Relaxed point defects in Cu3AsO4 (I-42m)

Each is one defect in a periodic cell, named by the atoms that it adds and removes. Nearby atoms may have rearranged, and its site needn't be the most stable one. Unless it was free, the lattice is the bulk crystal's, which may come from another functional.

One Cu vacancy (As10Cu29O40, net moment 0.8 μB), relaxed in r2SCAN:
79
Lattice="4.5761 0 9.147 4.5761 9.1522 0 -9.1522 -4.5761 9.147" pbc="T T T"
Cu 0.057 0.061 0.588
O 3.339 5.844 0.922
O 1.436 3.431 1.155
Cu 2.321 4.859 2.431
O 1.026 0.974 3.41
O 3.606 8.171 3.422
O 0.924 5.462 3.828
Cu 2.29 2.28 3.973
Cu 2.429 6.762 4.147
As -0.042 0.099 4.383
As 4.602 4.544 4.709
As -0.177 4.515 4.75
O -3.401 -0.923 5.325
O -1.108 1.058 5.318
O 5.419 8.234 5.439
O 0.758 3.448 5.687
O 3.626 5.575 5.657
O -0.977 5.579 5.827
Cu -3.866 -2.143 6.713
Cu 2.167 4.514 6.672
Cu -2.248 0.238 6.83
Cu 4.956 6.851 6.849
Cu 6.782 8.727 6.838
Cu -0.544 2.197 6.854
Cu -2.729 4.642 7.021
O 1.268 1.276 7.912
O 3.265 3.211 7.864
O -5.953 -1.269 8.047
O -1.263 -1.427 8.111
O 1.284 5.846 8.143
O -3.291 1.362 8.177
O -1.433 3.359 8.216
O 5.851 5.851 8.309
O 7.897 7.917 8.281
O -7.889 -3.211 8.43
Cu -4.584 -0.008 8.413
Cu -0.068 0.021 8.422
As 2.287 2.267 8.865
As 2.304 6.807 9.141
As -6.84 -2.113 9.231
As -2.325 2.314 9.25
As 6.871 6.898 9.218
Cu -0.036 4.658 9.614
O 3.246 1.38 9.945
O 1.295 3.249 9.86
Cu 4.628 4.649 9.952
O -3.27 -1.3 10.071
O -5.801 -3.068 10.199
O 1.305 -1.257 10.178
O -1.319 1.345 10.211
O 3.171 5.805 10.219
O -3.315 3.243 10.293
Cu 2.582 0.152 11.296
Cu -0.033 2.701 11.345
Cu -2.384 -0.076 11.441
Cu 1.852 4.485 11.427
Cu -1.877 4.664 11.44
Cu -4.009 -2.359 11.544
Cu -4.605 1.686 11.489
Cu 5.057 6.739 11.532
O 0.952 0.971 12.433
O -0.907 -1.082 12.539
O -5.464 -1.032 12.807
O 3.395 3.764 12.766
O -3.5 0.949 12.885
Cu 2.194 2.322 12.944
O -1.069 3.52 12.883
O 0.968 5.535 12.961
As 0.067 -0.069 13.473
As -0.074 4.528 13.876
Cu -2.321 2.277 14.205
O -0.896 0.892 14.51
Cu -2.362 -2.361 14.567
O -5.69 -3.642 14.807
O 0.897 3.504 14.841
O -3.56 -0.935 14.914
Cu -2.209 0.422 16.004
Cu -0.41 2.231 15.976
Cu -4.525 -2.681 16.099
